Relaxed structures: P63/mmc Zr(10-11) on F-43m BAs(110)

5 cells of Zr(10-11) on 6 of BAs(110), with [1-543] along [1-1-4]; the film is strained by +2.3% and +0.0% in the plane and −1.1% along its normal. The learned potential PET-MAD placed the film on the substrate, for up to three pairs of terminations. DFT then relaxed up to 6 Å on each side of the interface, with the rest of the substrate held and the rest of the film rigid, and the same atoms of each slab alone.

The interface (As84B84Zr50), relaxed in r2SCAN+rVV10:
218
Lattice="3.3803 9.5609 0 -10.1409 0 0 0 0 48" pbc="T T F"
As -6.764 1.116 7.042
As -3.384 1.116 7.042
As -0.003 1.116 7.042
As -6.764 5.897 7.042
As -3.384 5.897 7.042
As -0.003 5.897 7.042
B -8.454 2.119 7.569
B -5.073 2.119 7.569
B -1.693 2.119 7.569
B -5.073 6.899 7.569
B -1.693 6.899 7.569
B 1.687 6.899 7.569
As -8.451 3.611 8.884
As -5.071 3.611 8.884
As -1.69 3.611 8.884
B -6.762 4.776 8.868
B -3.381 4.776 8.868
B -0.001 4.776 8.868
As -5.071 8.392 8.884
As -1.69 8.392 8.884
As 1.69 8.392 8.884
B -3.381 9.556 8.868
B -0.001 9.556 8.868
B 3.379 9.556 8.868
As -6.758 1.188 10.57
As -3.378 1.188 10.57
As 0.003 1.188 10.57
B -8.448 2.383 10.587
B -5.068 2.383 10.587
B -1.688 2.383 10.587
As -6.758 5.969 10.57
As -3.378 5.969 10.57
As 0.003 5.969 10.57
B -5.068 7.164 10.587
B -1.688 7.164 10.587
B 1.693 7.164 10.587
B -6.761 0 12.262
B -3.38 0 12.262
B 0 0 12.262
As -8.451 3.585 12.262
As -5.07 3.585 12.262
As -1.69 3.585 12.262
B -6.761 4.78 12.262
B -3.38 4.78 12.262
B 0 4.78 12.262
As -5.07 8.366 12.262
As -1.69 8.366 12.262
As 1.69 8.366 12.262
As -6.761 1.195 13.952
As -3.38 1.195 13.952
As 0 1.195 13.952
B -8.451 2.39 13.952
B -5.07 2.39 13.952
B -1.69 2.39 13.952
As -6.761 5.976 13.952
As -3.38 5.976 13.952
As 0 5.976 13.952
B -5.07 7.171 13.952
B -1.69 7.171 13.952
B 1.69 7.171 13.952
B -6.761 0 15.642
B -3.38 0 15.642
B 0 0 15.642
As -8.451 3.585 15.642
As -5.07 3.585 15.642
As -1.69 3.585 15.642
B -6.761 4.78 15.642
B -3.38 4.78 15.642
B 0 4.78 15.642
As -5.07 8.366 15.642
As -1.69 8.366 15.642
As 1.69 8.366 15.642
As -6.761 1.195 17.332
As -3.38 1.195 17.332
As 0 1.195 17.332
B -8.451 2.39 17.332
B -5.07 2.39 17.332
B -1.69 2.39 17.332
As -6.761 5.976 17.332
As -3.38 5.976 17.332
As 0 5.976 17.332
B -5.07 7.171 17.332
B -1.69 7.171 17.332
B 1.69 7.171 17.332
B -6.761 0 19.023
B -3.38 0 19.023
B 0 0 19.023
As -8.451 3.585 19.023
As -5.07 3.585 19.023
As -1.69 3.585 19.023
B -6.761 4.78 19.023
B -3.38 4.78 19.023
B 0 4.78 19.023
As -5.07 8.366 19.023
As -1.69 8.366 19.023
As 1.69 8.366 19.023
As -6.761 1.195 20.713
As -3.38 1.195 20.713
As 0 1.195 20.713
B -8.451 2.39 20.713
B -5.07 2.39 20.713
B -1.69 2.39 20.713
As -6.761 5.976 20.713
As -3.38 5.976 20.713
As 0 5.976 20.713
B -5.07 7.171 20.713
B -1.69 7.171 20.713
B 1.69 7.171 20.713
B -6.761 0 22.403
B -3.38 0 22.403
B 0 0 22.403
As -8.451 3.585 22.403
As -5.07 3.585 22.403
As -1.69 3.585 22.403
B -6.761 4.78 22.403
B -3.38 4.78 22.403
B 0 4.78 22.403
As -5.07 8.366 22.403
As -1.69 8.366 22.403
As 1.69 8.366 22.403
As -6.761 1.195 24.093
As -3.38 1.195 24.093
As 0 1.195 24.093
B -8.451 2.39 24.093
B -5.07 2.39 24.093
B -1.69 2.39 24.093
As -6.761 5.976 24.093
As -3.38 5.976 24.093
As 0 5.976 24.093
B -5.07 7.171 24.093
B -1.69 7.171 24.093
B 1.69 7.171 24.093
As -8.44 3.587 25.772
As -5.085 3.61 25.753
As -1.684 3.604 25.754
B -6.779 4.792 25.766
B -3.379 4.785 25.795
B 0.02 4.776 25.766
As -5.063 8.34 25.791
As -1.697 8.342 25.798
As 1.685 8.364 25.797
B -6.75 9.545 25.788
B -3.382 9.545 25.791
B -0.013 9.552 25.786
As -3.406 1.258 27.426
B -8.433 2.393 27.433
B -5.102 2.408 27.384
B -1.68 2.388 27.383
As -6.762 1.173 27.498
As 0.032 1.218 27.45
As -0.017 5.934 27.49
As -6.758 5.959 27.491
B -5.061 7.13 27.487
B -1.684 7.137 27.505
B 1.674 7.191 27.522
As -3.377 5.916 27.558
As 1.69 8.643 29.134
B -6.742 0.017 29.237
B -10.043 0.184 29.21
B -3.434 0.29 29.189
As -1.688 3.418 29.161
As -5.125 3.47 29.153
B -0.041 4.717 29.22
B -6.756 4.751 29.216
As -5.033 8.32 29.16
As -1.653 8.356 29.182
As -8.45 3.407 29.264
B -3.397 4.725 29.317
Zr 1.655 6.125 30.039
Zr -1.575 5.534 31.011
Zr -6.555 1.848 31.056
Zr -5.285 5.667 31.061
Zr -0.332 1.952 31.16
Zr -3.463 2.789 31.188
Zr -6.705 8.538 31.29
Zr -3.243 8.31 31.419
Zr -0.02 9.052 31.361
Zr -8.511 4.088 32.258
Zr -3.334 5.599 33.427
Zr -1.29 0.05 33.548
Zr -8.422 1.489 33.484
Zr -5.872 3.645 33.465
Zr -0.583 7.104 33.474
Zr -7.583 6.425 33.624
Zr -5.481 0.416 33.718
Zr -0.674 3.942 33.736
Zr -5.14 8.064 33.928
Zr -3.127 2.379 34.058
Zr -0.633 1.784 35.87
Zr -8.07 3.696 35.87
Zr -5.365 5.608 35.87
Zr -2.661 7.521 35.87
Zr 0.043 9.433 35.87
Zr -7.875 0.554 36.32
Zr -5.171 2.466 36.32
Zr -2.467 4.378 36.32
Zr 0.238 6.29 36.32
Zr -7.199 8.202 36.32
Zr -2.737 1.885 38.27
Zr -0.033 3.798 38.27
Zr -7.47 5.71 38.27
Zr -4.765 7.622 38.27
Zr -2.061 9.534 38.27
Zr 0.154 0.684 38.808
Zr -7.283 2.597 38.808
Zr -4.579 4.509 38.808
Zr -1.875 6.421 38.808
Zr 0.83 8.333 38.808
Zr -4.759 1.867 40.599
Zr -2.055 3.78 40.599
Zr 0.649 5.692 40.599
Zr -6.787 7.604 40.599
Zr -4.083 9.516 40.599
Zr -1.915 0.723 41.049
Zr 0.789 2.635 41.049
Zr -6.647 4.547 41.049
Zr -3.943 6.459 41.049
Zr -1.239 8.371 41.049

The strained slab of P63/mmc Zr(10-11) alone (Zr50), relaxed in r2SCAN+rVV10:
50
Lattice="3.3803 9.5609 0 -10.1409 0 0 0 0 23.04" pbc="T T F"
Zr -6.511 1.438 6.537
Zr -3.807 3.351 6.537
Zr -1.103 5.263 6.537
Zr 1.602 7.175 6.537
Zr -5.835 9.087 6.537
Zr -3.655 0.256 7.015
Zr -0.951 2.168 7.015
Zr -8.387 4.08 7.015
Zr -5.683 5.992 7.015
Zr -2.979 7.904 7.015
Zr -8.579 1.492 8.82
Zr -5.875 3.404 8.82
Zr -3.171 5.316 8.82
Zr -0.466 7.228 8.82
Zr 2.238 9.14 8.82
Zr -5.703 0.284 9.321
Zr -2.999 2.196 9.321
Zr -0.295 4.108 9.321
Zr -7.731 6.02 9.321
Zr -5.027 7.932 9.321
Zr -0.592 1.661 11.295
Zr -8.029 3.573 11.295
Zr -5.324 5.486 11.295
Zr -2.62 7.398 11.295
Zr 0.084 9.31 11.295
Zr -7.834 0.431 11.746
Zr -5.13 2.343 11.746
Zr -2.426 4.255 11.746
Zr 0.278 6.167 11.746
Zr -7.158 8.079 11.746
Zr -2.696 1.762 13.696
Zr 0.008 3.675 13.696
Zr -7.429 5.587 13.696
Zr -4.724 7.499 13.696
Zr -2.02 9.411 13.696
Zr 0.194 0.562 14.233
Zr -7.242 2.474 14.233
Zr -4.538 4.386 14.233
Zr -1.834 6.298 14.233
Zr 0.87 8.21 14.233
Zr -4.718 1.744 16.025
Zr -2.014 3.657 16.025
Zr 0.69 5.569 16.025
Zr -6.747 7.481 16.025
Zr -4.042 9.393 16.025
Zr -1.874 0.6 16.475
Zr 0.83 2.512 16.475
Zr -6.607 4.424 16.475
Zr -3.902 6.336 16.475
Zr -1.198 8.248 16.475
